Relaxed structures from a DFT study of interstitial Zr inside the layer in free-standing monolayer 1T-ZrS2

They can include metastable forms and reference structures, such as a clean host or a free molecule. Learned potentials proposed many of the starting structures, and made any amorphous part.

A slab (S72Zr37, charge +2), relaxed in r2SCAN+rVV10:
109
Lattice="22.0701 0 0 -11.035 19.1132 0 0 0 19" pbc="T T F"
S 19.907 1.412 7.622
S 11.176 16.536 7.618
S 7.421 17.029 7.789
S 16.43 1.19 7.932
S 0.011 10.602 7.936
S 9.244 13.635 7.927
S -1.847 13.822 7.934
S 1.854 13.813 7.885
S 5.568 13.758 7.887
S 3.663 17.059 7.889
S -1.852 7.422 8.011
S 1.87 7.391 8.04
S -3.71 10.599 7.986
S 3.721 10.575 7.968
S -5.533 13.799 8.005
S -3.698 17.038 8.037
S -0.016 17.049 7.969
S 9.165 1.115 8.138
S 12.839 1.125 8.069
S 14.668 4.277 8.134
S 18.342 4.321 8.085
S 5.546 7.379 8.138
S 16.488 7.427 8.09
S 7.393 10.557 8.065
S 11.038 10.563 8.129
S 14.677 10.564 8.086
S 12.913 13.725 8.079
Zr 10.538 18.827 8.1
S 0.08 4.178 8.186
S 10.99 4.256 8.206
S 9.181 7.389 8.204
S 12.833 7.408 8.18
S -7.377 17.095 8.182
S 5.43 1.075 8.296
S 3.645 4.166 8.298
S 7.296 4.212 8.276
S 1.579 0.913 8.682
Zr 18.266 0.092 9.164
Zr 9.211 15.773 9.16
Zr 5.525 15.933 9.214
Zr 0.016 12.752 9.329
Zr 3.686 12.753 9.323
Zr 1.851 15.93 9.324
Zr 14.678 0.006 9.439
Zr -1.835 9.59 9.394
Zr 1.853 9.586 9.403
Zr -3.647 12.73 9.391
Zr 7.344 12.709 9.434
Zr -1.808 15.925 9.402
Zr 11.036 0.001 9.499
Zr 16.489 3.241 9.546
Zr -1.913 3.316 9.502
Zr -3.716 6.439 9.504
Zr -0.015 6.455 9.46
Zr -5.517 9.557 9.5
Zr 5.518 9.557 9.498
Zr -7.318 12.676 9.497
Zr 11.051 12.66 9.539
Zr -9.121 15.799 9.497
Zr -5.453 15.873 9.454
Zr 12.844 3.189 9.597
Zr 3.692 6.405 9.563
Zr 14.684 6.385 9.608
Zr 9.184 9.529 9.593
Zr 12.871 9.525 9.604
Zr -3.642 19.108 9.561
Zr 9.185 3.185 9.675
Zr 7.35 6.362 9.674
Zr 11.02 6.363 9.668
Zr 5.511 3.182 9.786
Zr 1.824 3.341 9.839
Zr -7.229 19.023 9.837
S 9.459 18.203 10.318
S 3.74 14.902 10.722
S 7.391 14.948 10.701
S 5.606 18.04 10.704
S 18.414 2.02 10.818
S -1.796 11.707 10.819
S 1.856 11.726 10.793
S 0.046 14.859 10.793
S 10.956 14.937 10.813
Zr 0.5 0.289 10.903
S -1.876 5.39 10.921
S -3.64 8.551 10.914
S -0.001 8.552 10.869
S 3.644 8.559 10.931
S -5.451 11.687 10.91
S 5.49 11.735 10.859
S -7.305 14.794 10.914
S -3.631 14.838 10.865
S -1.803 17.99 10.93
S 1.871 18 10.861
S 11.052 2.066 11.03
S 14.735 2.077 10.962
S 16.569 5.316 10.995
S 7.316 8.54 11.028
S 14.746 8.515 11.014
S 9.166 11.723 10.957
S 12.888 11.693 10.988
S 7.374 2.056 11.11
S 9.182 5.302 11.113
S 12.883 5.292 11.065
S 5.468 5.358 11.111
S 1.793 5.481 11.072
S 11.025 8.513 11.062
S -5.393 17.925 11.068
S 3.614 2.086 11.211
S -0.139 2.581 11.382
S -8.87 17.701 11.379

A slab (S72Zr37, charge +2, net moment 2 μB), relaxed in r2SCAN+rVV10:
109
Lattice="22.0701 0 0 -11.035 19.1132 0 0 0 19" pbc="T T F"
S 19.903 1.392 7.595
S 11.155 16.543 7.591
S 7.432 17.034 7.769
S 16.405 1.193 7.897
S 0 10.592 7.94
S 9.234 13.612 7.89
S 5.56 13.744 7.854
S -1.861 13.818 7.939
S 1.839 13.805 7.865
S 3.647 17.059 7.857
S -1.839 7.413 8.022
S -3.706 10.601 7.994
S 3.717 10.561 7.96
S -5.533 13.814 8.014
S -0.029 17.053 7.962
S 12.825 1.133 8.06
S 14.665 4.277 8.123
S 18.369 4.297 8.09
S 1.87 7.38 8.061
S 16.503 7.424 8.094
S 7.392 10.54 8.053
S 11.036 10.56 8.114
S 14.683 10.577 8.088
S 12.906 13.76 8.08
S -3.707 17.044 8.058
Zr 10.558 18.84 8.141
S 9.162 1.124 8.153
S 0.111 4.171 8.202
S 10.986 4.256 8.218
S 5.553 7.371 8.151
S 9.18 7.384 8.214
S 12.834 7.407 8.172
S -7.367 17.125 8.196
S 5.446 1.086 8.329
S 3.662 4.174 8.331
S 7.295 4.211 8.309
S 1.638 0.948 8.682
Zr 18.215 0.098 9.132
Zr 9.192 15.726 9.127
Zr 5.507 15.922 9.156
Zr 0.004 12.745 9.325
Zr 3.674 12.747 9.295
Zr 1.841 15.922 9.297
Zr 14.656 0.012 9.419
Zr -1.849 9.579 9.417
Zr 1.841 9.582 9.397
Zr -3.664 12.722 9.412
Zr 7.338 12.687 9.413
Zr -1.817 15.917 9.396
Zr 11.036 0 9.5
Zr -1.852 3.21 9.505
Zr 16.507 3.253 9.515
Zr -3.691 6.394 9.506
Zr -0.033 6.446 9.493
Zr -5.517 9.557 9.501
Zr 5.518 9.557 9.495
Zr -7.343 12.72 9.496
Zr 11.07 12.668 9.504
Zr -9.181 15.904 9.496
Zr -5.47 15.862 9.486
Zr 12.853 3.197 9.606
Zr 3.699 6.427 9.581
Zr 14.7 6.392 9.59
Zr 9.195 9.532 9.597
Zr 12.886 9.535 9.583
Zr -3.62 19.103 9.58
Zr 9.196 3.192 9.701
Zr 7.363 6.368 9.699
Zr 11.032 6.369 9.673
Zr 5.529 3.192 9.84
Zr 1.845 3.388 9.87
Zr -7.179 19.017 9.866
S 9.398 18.167 10.318
S 3.742 14.902 10.687
S 7.374 14.939 10.665
S 5.591 18.027 10.668
S 18.403 1.988 10.804
S -1.796 11.707 10.827
S 1.858 11.73 10.781
S 5.483 11.742 10.841
S 0.052 14.857 10.781
S 10.925 14.943 10.796
S 1.875 17.99 10.846
Zr 0.477 0.276 10.859
S 14.743 2.069 10.942
S -1.868 5.355 10.92
S -3.645 8.537 10.913
S 0.002 8.555 10.882
S 3.645 8.574 10.94
S -5.466 11.69 10.909
S 9.165 11.733 10.933
S -7.333 14.817 10.911
S -3.628 14.838 10.878
S -1.789 17.982 10.941
S 11.064 2.061 11.038
S 16.57 5.3 10.987
S 14.742 8.514 11.007
S 7.318 8.553 11.033
S 12.874 11.701 10.978
S 7.389 2.056 11.141
S 9.196 5.31 11.131
S 12.896 5.297 11.062
S 5.476 5.372 11.141
S 1.804 5.503 11.106
S 11.034 8.523 11.056
S -5.369 17.923 11.102
S 3.606 2.081 11.229
S -0.117 2.573 11.409
S -8.866 17.724 11.404

A slab (S72Zr37), relaxed in r2SCAN+rVV10:
109
Lattice="22.0701 0 0 -11.035 19.1132 0 0 0 19" pbc="T T F"
S 19.896 1.363 7.573
S 11.127 16.546 7.569
S 7.332 16.975 7.721
S 16.406 1.163 7.857
S 9.209 13.628 7.855
S 5.518 13.731 7.87
S 1.818 13.792 7.923
S 3.616 17.027 7.871
S 12.817 1.11 8.029
S 7.369 10.544 8.028
S -3.687 10.613 8.033
S -0.003 10.591 8.003
S 3.69 10.561 7.996
S -1.864 13.815 8.002
S -0.043 17.028 7.997
S 9.158 1.102 8.144
S 14.679 4.272 8.063
S 18.411 4.276 8.068
S -1.807 7.409 8.061
S 1.863 7.381 8.108
S 5.532 7.38 8.144
S 12.851 7.419 8.111
S 16.537 7.43 8.075
S 11.039 10.576 8.059
S 14.704 10.605 8.073
S -5.522 13.844 8.058
S 12.908 13.807 8.064
S -3.711 17.036 8.106
Zr 10.635 18.879 8.148
S 0.145 4.172 8.217
S 10.995 4.254 8.155
S 9.182 7.395 8.154
S -7.349 17.154 8.215
S 5.458 1.086 8.336
S 3.669 4.184 8.336
S 7.313 4.222 8.261
S 1.701 0.981 8.708
Zr 18.272 0.055 9.09
Zr 9.185 15.797 9.092
Zr 5.509 15.923 9.196
Zr 3.671 12.742 9.35
Zr 1.835 15.921 9.35
Zr 14.681 0.004 9.391
Zr 16.548 3.214 9.442
Zr -0.007 12.738 9.4
Zr 7.344 12.713 9.389
Zr 11.058 12.725 9.437
Zr 11.035 0 9.499
Zr -1.785 3.093 9.503
Zr 12.872 3.191 9.538
Zr -3.662 6.344 9.5
Zr 14.721 6.382 9.526
Zr -5.517 9.558 9.499
Zr -1.851 9.556 9.474
Zr 1.837 9.561 9.46
Zr 5.518 9.556 9.498
Zr 9.199 9.553 9.537
Zr 12.887 9.558 9.523
Zr -3.685 12.732 9.472
Zr -7.373 12.771 9.497
Zr -1.836 15.924 9.459
Zr -9.25 16.023 9.499
Zr 9.2 3.193 9.648
Zr -0.021 6.39 9.561
Zr 3.691 6.401 9.609
Zr 7.365 6.372 9.647
Zr 11.043 6.376 9.597
Zr -5.513 15.899 9.559
Zr -3.646 19.109 9.608
Zr 5.526 3.19 9.804
Zr 1.851 3.316 9.905
Zr -7.237 19.057 9.905
S 9.342 18.136 10.284
S 3.724 14.892 10.736
S 7.368 14.93 10.661
S 5.58 18.029 10.662
Zr 0.41 0.233 10.846
S 18.384 1.959 10.783
S 1.855 11.719 10.843
S 0.041 14.86 10.843
S 10.89 14.941 10.782
S 14.747 2.078 10.892
S -1.872 5.309 10.934
S 16.558 5.271 10.941
S -3.667 8.509 10.925
S -0.003 8.539 10.938
S -5.5 11.684 10.923
S -1.814 11.696 10.886
S 5.504 11.734 10.853
S 9.174 11.732 10.889
S 12.843 11.706 10.937
S -7.374 14.838 10.931
S -3.642 14.842 10.936
S 1.879 18.012 10.854
S 11.08 2.086 11.001
S 12.9 5.299 10.995
S 11.04 8.523 10.994
S 14.723 8.502 10.965
S 3.668 8.571 10.969
S 7.347 8.553 11
S -1.779 18.004 10.969
S 7.421 2.087 11.127
S 9.218 5.323 11.074
S 5.518 5.384 11.127
S 1.827 5.487 11.142
S -5.369 17.952 11.141
S 3.705 2.138 11.278
S -0.09 2.565 11.431
S -8.855 17.75 11.431

A slab (S72Zr37, net moment 2 μB), relaxed in r2SCAN+rVV10:
109
Lattice="22.0701 0 0 -11.035 19.1132 0 0 0 19" pbc="T T F"
S 19.895 1.385 7.594
S 11.147 16.536 7.593
S 7.368 16.996 7.765
S 16.419 1.169 7.896
S 9.222 13.634 7.895
S 5.539 13.746 7.888
S 1.836 13.802 7.92
S 3.639 17.037 7.888
S 12.83 1.113 8.042
S -1.826 7.419 8.037
S -3.694 10.61 8.016
S 0.003 10.599 7.977
S 3.703 10.573 7.992
S 7.379 10.554 8.042
S -5.524 13.823 8.037
S -1.855 13.817 7.977
S -0.027 17.034 7.992
S 9.166 1.106 8.134
S 14.679 4.274 8.09
S 18.38 4.296 8.069
S 1.866 7.39 8.071
S 5.54 7.385 8.134
S 12.846 7.417 8.133
S 16.518 7.431 8.075
S 11.041 10.575 8.09
S 14.694 10.59 8.075
S 12.911 13.769 8.069
S -3.702 17.034 8.071
Zr 10.585 18.852 8.141
S 0.117 4.18 8.198
S 10.997 4.254 8.162
S 9.183 7.396 8.162
S -7.357 17.125 8.198
S 5.447 1.078 8.298
S 3.657 4.178 8.298
S 7.31 4.22 8.252
S 1.646 0.951 8.688
Zr 18.261 0.065 9.136
Zr 9.186 15.781 9.135
Zr 5.509 15.923 9.227
Zr 14.675 0.006 9.42
Zr -1.845 9.571 9.447
Zr 1.841 9.572 9.441
Zr -3.669 12.73 9.447
Zr 0.003 12.744 9.383
Zr 3.675 12.744 9.353
Zr 7.343 12.706 9.42
Zr -1.825 15.922 9.441
Zr 1.839 15.924 9.353
Zr 11.036 0.001 9.5
Zr -1.84 3.19 9.501
Zr 16.525 3.229 9.489
Zr -3.683 6.381 9.5
Zr -0.022 6.418 9.512
Zr -5.517 9.557 9.5
Zr 5.518 9.557 9.501
Zr -7.351 12.734 9.5
Zr 11.059 12.696 9.489
Zr -9.194 15.926 9.5
Zr -5.488 15.885 9.511
Zr 9.197 3.19 9.648
Zr 12.862 3.192 9.56
Zr 3.693 6.408 9.581
Zr 7.361 6.37 9.648
Zr 11.034 6.37 9.618
Zr 14.706 6.385 9.554
Zr 9.195 9.543 9.56
Zr 12.882 9.543 9.554
Zr -3.639 19.108 9.58
Zr 5.527 3.191 9.774
Zr 1.85 3.333 9.864
Zr -7.224 19.049 9.864
S 9.391 18.163 10.312
S 3.727 14.894 10.749
S 7.38 14.936 10.702
S 5.59 18.036 10.702
S 18.393 1.989 10.803
S 1.854 11.718 10.839
S 0.04 14.86 10.839
S 10.919 14.935 10.802
Zr 0.453 0.26 10.859
S 14.739 2.08 10.93
S -1.874 5.345 10.932
S -3.658 8.525 10.926
S -0.004 8.54 10.911
S -5.482 11.683 10.926
S -1.809 11.698 10.867
S 5.496 11.729 10.867
S 9.171 11.724 10.929
S -7.344 14.818 10.932
S -3.642 14.84 10.911
S 1.871 18.009 10.866
S 11.064 2.08 11.009
S 12.891 5.297 11.024
S 16.56 5.291 10.964
S 7.333 8.542 11.009
S 11.033 8.516 11.024
S 14.73 8.505 10.984
S 3.658 8.56 10.959
S 12.862 11.696 10.964
S -1.793 18.001 10.959
S 7.398 2.077 11.112
S 9.201 5.312 11.08
S 5.498 5.368 11.113
S 1.815 5.48 11.105
S -5.382 17.945 11.104
S 3.668 2.118 11.236
S -0.11 2.577 11.407
S -8.857 17.729 11.407

A slab (S72Zr37), relaxed in r2SCAN+rVV10:
109
Lattice="22.0701 0 0 -11.035 19.1132 0 0 0 19" pbc="T T F"
S 19.862 1.476 7.752
S 11.209 16.464 7.753
S 0.021 10.633 7.925
S -1.816 13.816 7.925
S 1.908 13.844 7.921
S -0.043 4.256 8.012
S 1.858 7.44 7.974
S -1.889 7.461 7.968
S -3.712 10.6 7.975
S 3.746 10.622 7.98
S -5.519 13.747 7.968
S 5.634 13.822 7.979
S -7.371 16.948 8.012
S -3.664 17.003 7.973
S 0.037 17.047 7.98
S 3.752 17.082 7.979
S 7.626 17.146 8.02
S 5.453 1.049 8.132
S 9.181 1.098 8.097
S 12.872 1.121 8.109
S 16.491 1.181 8.06
S 3.635 4.198 8.132
S 18.268 4.351 8.102
S 5.541 7.403 8.097
S 16.461 7.435 8.093
S 14.669 10.539 8.093
S 7.406 10.588 8.109
S 12.901 13.646 8.103
S 9.268 13.692 8.06
S 7.258 4.191 8.219
S 10.978 4.243 8.201
S 14.657 4.273 8.171
S 9.164 7.386 8.2
S 12.814 7.398 8.192
S 11.028 10.558 8.171
Zr 10.301 18.69 8.19
S 1.447 0.836 8.447
Zr 0.048 12.77 9.341
Zr 5.663 16.012 9.331
Zr 18.333 0.188 9.446
Zr -0.032 6.463 9.392
Zr -1.831 9.596 9.385
Zr 1.863 9.603 9.379
Zr -3.64 12.73 9.385
Zr 3.739 12.796 9.377
Zr 9.329 15.783 9.446
Zr -5.454 15.855 9.392
Zr -1.787 15.926 9.378
Zr 1.916 15.954 9.377
Zr 11.036 0.001 9.501
Zr 14.719 0.034 9.524
Zr -1.919 3.325 9.5
Zr -3.717 6.441 9.501
Zr 3.647 6.385 9.475
Zr -5.516 9.558 9.502
Zr 5.518 9.558 9.501
Zr -7.316 12.675 9.502
Zr 7.389 12.731 9.524
Zr -9.115 15.789 9.5
Zr -3.683 19.08 9.474
Zr 9.122 3.161 9.625
Zr 12.825 3.189 9.624
Zr 1.708 3.331 9.552
Zr 16.491 3.26 9.61
Zr 7.298 6.32 9.624
Zr 14.678 6.385 9.619
Zr 9.173 9.513 9.624
Zr 12.868 9.519 9.619
Zr 11.068 12.652 9.61
Zr -7.296 18.927 9.552
Zr 5.376 3.104 9.669
Zr 10.989 6.345 9.662
S 9.59 18.279 10.551
Zr 0.734 0.424 10.807
S 0.009 8.557 10.832
S -1.777 11.717 10.811
S 1.874 11.729 10.802
S -3.62 14.844 10.832
S 0.059 14.873 10.802
S 3.78 14.925 10.782
S 1.77 5.422 10.94
S -1.864 5.469 10.899
S 3.631 8.526 10.893
S -3.632 8.576 10.911
S -5.424 11.681 10.911
S 5.497 11.713 10.904
S -7.231 14.765 10.9
S 7.403 14.916 10.868
S -5.454 17.935 10.94
S -1.836 17.995 10.892
S 1.857 18.018 10.904
S 5.583 18.067 10.868
S 3.411 1.97 10.979
S 7.285 2.033 11.021
S 11 2.068 11.022
S 14.7 2.111 11.028
S 18.408 2.167 10.988
S 5.403 5.293 11.022
S 16.556 5.367 11.035
S 7.291 8.493 11.022
S 14.748 8.515 11.029
S 9.178 11.676 11.028
S 12.926 11.655 11.035
S 11.08 14.859 10.988
S 9.129 5.271 11.081
S 12.853 5.299 11.078
S 11.015 8.482 11.078
S -0.171 2.651 11.247
S -8.825 17.641 11.248

A slab (S72Zr37), relaxed in r2SCAN+rVV10:
109
Lattice="22.0701 0 0 -11.035 19.1132 0 0 0 19" pbc="T T F"
S 19.882 1.539 7.757
S 1.884 13.829 7.837
S 11.274 16.448 7.756
S 1.821 7.428 7.921
S -0.01 10.619 7.902
S 3.722 10.612 7.882
S -1.842 13.794 7.902
S 5.632 13.812 7.858
S -3.691 16.975 7.921
S 0.017 17.029 7.883
S 3.743 17.084 7.859
S 7.658 17.163 7.91
S 5.423 1.037 8.028
S 9.172 1.098 7.973
S 12.866 1.143 7.997
S 16.478 1.232 7.965
S -0.045 4.244 8.026
S 3.61 4.177 8.028
S 5.537 7.393 7.972
S -1.903 7.451 8.006
S -3.718 10.595 8.018
S 7.424 10.569 7.996
S -5.532 13.738 8.005
S 9.307 13.654 7.964
S -7.381 16.952 8.025
S 7.287 4.206 8.072
S 11.003 4.266 8.104
S 14.673 4.306 8.139
S 18.278 4.378 8.126
S 9.197 7.394 8.104
S 16.486 7.448 8.139
S 11.067 10.553 8.138
S 14.694 10.551 8.138
S 12.931 13.639 8.124
Zr 10.105 18.576 8.096
S 12.848 7.417 8.175
S 1.358 0.783 8.419
Zr 5.708 16.037 9.197
Zr 1.863 9.6 9.319
Zr 0.054 12.772 9.303
Zr 3.748 12.808 9.274
Zr -1.789 15.925 9.319
Zr 1.931 15.954 9.275
Zr 14.727 0.032 9.399
Zr 18.315 0.209 9.353
Zr -0.031 6.441 9.399
Zr 3.654 6.39 9.364
Zr -1.822 9.595 9.413
Zr 5.519 9.568 9.368
Zr -3.635 12.736 9.412
Zr 7.393 12.737 9.397
Zr 9.339 15.756 9.352
Zr -5.472 15.864 9.398
Zr -3.673 19.082 9.364
Zr 0.011 19.107 9.369
Zr 5.437 3.138 9.522
Zr 9.147 3.165 9.496
Zr 12.826 3.187 9.54
Zr 1.742 3.286 9.492
Zr 20.12 3.304 9.515
Zr 7.315 6.338 9.496
Zr 9.174 9.513 9.539
Zr 12.922 15.771 9.513
Zr -7.317 18.977 9.492
Zr 16.474 3.257 9.59
Zr 11 6.35 9.599
Zr -3.712 6.441 9.566
Zr 14.682 6.39 9.63
Zr 12.875 9.519 9.629
Zr -5.507 9.562 9.559
Zr 11.059 12.637 9.588
Zr -7.312 12.677 9.565
S 9.44 18.191 10.502
Zr 0.527 0.303 10.725
S 1.899 11.731 10.73
S 0.074 14.891 10.731
S 3.792 14.931 10.662
S 3.657 8.51 10.793
S 0.046 8.553 10.821
S -1.751 11.731 10.816
S 5.502 11.698 10.783
S -3.604 14.876 10.82
S 7.377 14.888 10.752
S -1.836 18.023 10.793
S 1.848 18.027 10.784
S 5.548 18.056 10.753
S 3.524 2.033 10.899
S 7.298 2.051 10.893
S 10.986 2.061 10.91
S 5.426 5.294 10.893
S -1.838 5.447 10.933
S 1.819 5.386 10.868
S 7.279 8.483 10.909
S -7.236 14.797 10.931
S -5.46 17.994 10.868
S 14.674 2.086 10.954
S 18.376 2.159 10.972
S 9.116 5.263 10.971
S 12.829 5.278 11.032
S 10.986 8.47 11.031
S -3.614 8.581 10.962
S 12.902 11.649 11.05
S -5.411 11.692 10.961
S 9.145 11.664 10.952
S 11.058 14.833 10.971
S 16.54 5.348 11.051
S 14.735 8.507 11.059
S -0.096 2.595 11.244
S -8.835 17.73 11.243

A slab (S72Zr37, net moment 4 μB), relaxed in r2SCAN+rVV10:
109
Lattice="22.0701 0 0 -11.035 19.1132 0 0 0 19" pbc="T T F"
S 19.881 1.41 7.642
S 11.159 16.515 7.641
S 1.864 13.818 7.928
S 5.572 13.778 7.933
S 3.682 17.051 7.932
S 7.484 17.063 7.896
S 16.425 1.173 7.954
S -1.848 7.436 8.007
S 1.864 7.415 8.038
S -3.697 10.607 8
S 0.008 10.613 7.96
S 3.722 10.595 7.996
S 9.228 13.642 7.956
S -5.519 13.795 8.005
S -1.84 13.814 7.96
S -3.68 17.02 8.036
S 0.002 17.04 7.995
S 9.18 1.105 8.124
S 12.846 1.115 8.072
S 0.06 4.215 8.126
S 14.668 4.273 8.119
S 18.34 4.308 8.081
S 5.546 7.397 8.125
S 16.5 7.432 8.078
S 7.388 10.569 8.072
S 11.034 10.567 8.119
S 14.686 10.574 8.078
S 12.901 13.73 8.079
S -7.353 17.061 8.127
S 5.463 1.058 8.23
S 3.648 4.202 8.229
S 7.289 4.208 8.244
S 10.989 4.25 8.178
S 9.174 7.392 8.179
S 12.834 7.41 8.152
Zr 10.482 18.796 8.192
S 1.61 0.926 8.57
Zr 18.234 0.126 9.25
Zr 9.227 15.732 9.256
Zr 5.549 15.946 9.279
Zr -1.847 9.58 9.431
Zr 1.843 9.587 9.42
Zr -3.662 12.724 9.43
Zr 0.016 12.751 9.374
Zr 3.692 12.76 9.37
Zr -1.811 15.916 9.418
Zr 1.861 15.93 9.37
Zr 11.035 0.001 9.509
Zr 14.668 0.019 9.477
Zr -1.849 3.213 9.503
Zr 16.513 3.258 9.535
Zr -3.688 6.389 9.498
Zr -0.039 6.445 9.469
Zr 3.684 6.419 9.54
Zr -5.517 9.558 9.498
Zr 5.518 9.557 9.51
Zr -7.346 12.726 9.497
Zr 7.352 12.695 9.478
Zr 11.077 12.673 9.534
Zr -9.178 15.907 9.499
Zr -5.473 15.856 9.467
Zr -3.632 19.094 9.539
Zr 9.173 3.184 9.648
Zr 12.848 3.199 9.593
Zr 7.343 6.353 9.649
Zr 11.02 6.363 9.636
Zr 14.698 6.391 9.57
Zr 9.194 9.529 9.593
Zr 12.883 9.535 9.57
Zr 5.482 3.165 9.737
Zr 1.807 3.389 9.749
Zr -7.191 18.982 9.754
S 9.449 18.201 10.421
Zr 0.586 0.334 10.806
S 1.859 11.722 10.836
S 0.045 14.862 10.836
S 3.745 14.905 10.776
S 7.394 14.92 10.783
S 5.582 18.058 10.781
S 18.394 2.051 10.872
S -1.867 5.386 10.92
S -3.652 8.54 10.92
S -0.002 8.547 10.887
S 3.646 8.549 10.945
S -5.466 11.681 10.919
S -1.801 11.703 10.853
S 5.491 11.72 10.894
S -7.302 14.804 10.918
S -3.633 14.837 10.886
S 10.976 14.903 10.873
S -1.808 17.996 10.943
S 1.86 18.009 10.894
S 11.038 2.076 11.021
S 14.722 2.097 10.973
S 12.88 5.303 11.047
S 16.558 5.321 10.994
S 7.318 8.521 11.021
S 11.033 8.504 11.047
S 14.736 8.508 10.998
S 9.178 11.702 10.972
S 12.887 11.68 10.992
S 3.536 2.041 11.111
S 7.352 2.063 11.085
S 5.463 5.335 11.085
S 9.175 5.297 11.087
S 1.804 5.476 11.055
S -5.385 17.934 11.057
S -0.129 2.606 11.357
S -8.838 17.694 11.359

A slab (S72Zr37), relaxed in r2SCAN+rVV10:
109
Lattice="22.0701 0 0 -11.035 19.1132 0 0 0 19" pbc="T T F"
S 2.456 1.418 7.244
S 5.794 1.179 7.726
S 3.917 4.428 7.726
S -0.095 4.182 7.864
S 7.536 4.351 7.944
S -1.905 7.387 7.941
S 1.862 7.454 7.874
S -0.025 10.605 7.936
S -5.59 13.77 7.941
S -1.863 13.79 7.936
S -7.46 16.94 7.863
S -3.648 16.999 7.874
S 9.313 1.118 7.97
S 5.624 7.506 7.97
S -3.733 10.587 7.982
S 3.703 10.632 8.018
S 1.836 13.803 8.028
S 0.024 17.005 8.019
S 12.922 1.084 8.15
S 18.356 4.132 8.124
S 11.145 4.293 8.118
S 16.534 7.392 8.099
S 9.291 7.505 8.117
S 7.4 10.649 8.149
S 14.669 10.623 8.098
S 12.757 13.831 8.124
S 14.776 4.212 8.222
S 12.918 7.458 8.163
S 11.036 10.691 8.221
S 5.506 13.817 8.198
S 3.683 16.974 8.198
Zr 0.55 0.318 8.278
S 16.579 0.97 8.345
S 9.129 13.873 8.344
S 7.295 16.954 8.475
S 20.174 0.725 8.568
S 10.715 17.109 8.568
Zr 3.931 0.133 8.99
Zr 2.081 3.338 8.991
Zr 7.449 0.031 9.334
Zr 5.673 3.275 9.261
Zr 0.038 6.367 9.265
Zr 3.751 6.436 9.334
Zr -5.502 15.963 9.265
Zr -1.847 9.539 9.377
Zr 1.822 9.547 9.368
Zr -3.697 12.745 9.377
Zr -0.038 12.72 9.401
Zr -1.856 15.918 9.368
Zr 11.035 0.001 9.499
Zr -1.861 3.223 9.502
Zr 9.27 3.22 9.475
Zr -3.675 6.368 9.5
Zr 7.423 6.418 9.475
Zr -5.516 9.558 9.499
Zr 5.518 9.557 9.498
Zr -7.357 12.747 9.5
Zr 3.613 12.696 9.521
Zr -9.173 15.891 9.501
Zr 1.767 15.895 9.522
Zr 12.892 3.197 9.63
Zr 11.074 6.394 9.596
Zr 14.734 6.371 9.622
Zr 9.215 9.567 9.629
Zr 12.884 9.575 9.622
Zr 16.539 3.154 9.735
Zr 7.286 12.678 9.663
Zr 11 12.747 9.734
Zr 5.364 15.839 9.736
Zr 3.587 19.085 9.664
Zr 8.956 15.775 10.011
Zr 7.105 18.983 10.01
S 0.323 2.006 10.437
S -9.136 18.39 10.436
S 3.745 2.162 10.526
S 1.909 5.242 10.656
S -5.541 18.145 10.656
Zr 10.49 18.798 10.727
S 7.354 2.142 10.799
S 5.532 5.298 10.799
S 0.003 8.424 10.777
S 3.638 8.466 10.847
S -1.88 11.657 10.835
S -3.738 14.903 10.777
S -1.885 18.031 10.848
S -1.719 5.285 10.877
S -3.632 8.492 10.902
S 1.747 11.61 10.879
S -5.497 11.722 10.902
S -0.107 14.821 10.88
S -7.318 14.982 10.877
S 11.012 2.11 10.978
S 9.2 5.312 10.97
S 7.333 8.483 10.977
S 14.77 8.528 11.018
S 5.412 11.608 11.026
S 1.724 17.997 11.027
S 14.684 2.115 11.125
S 18.495 2.174 11.139
S 12.899 5.325 11.062
S 16.627 5.345 11.059
S 11.061 8.509 11.061
S 9.174 11.66 11.124
S 12.942 11.727 11.059
S 3.501 14.763 11.053
S 11.13 14.932 11.138
S 7.118 14.685 11.272
S 5.242 17.936 11.272
S 8.58 17.697 11.756
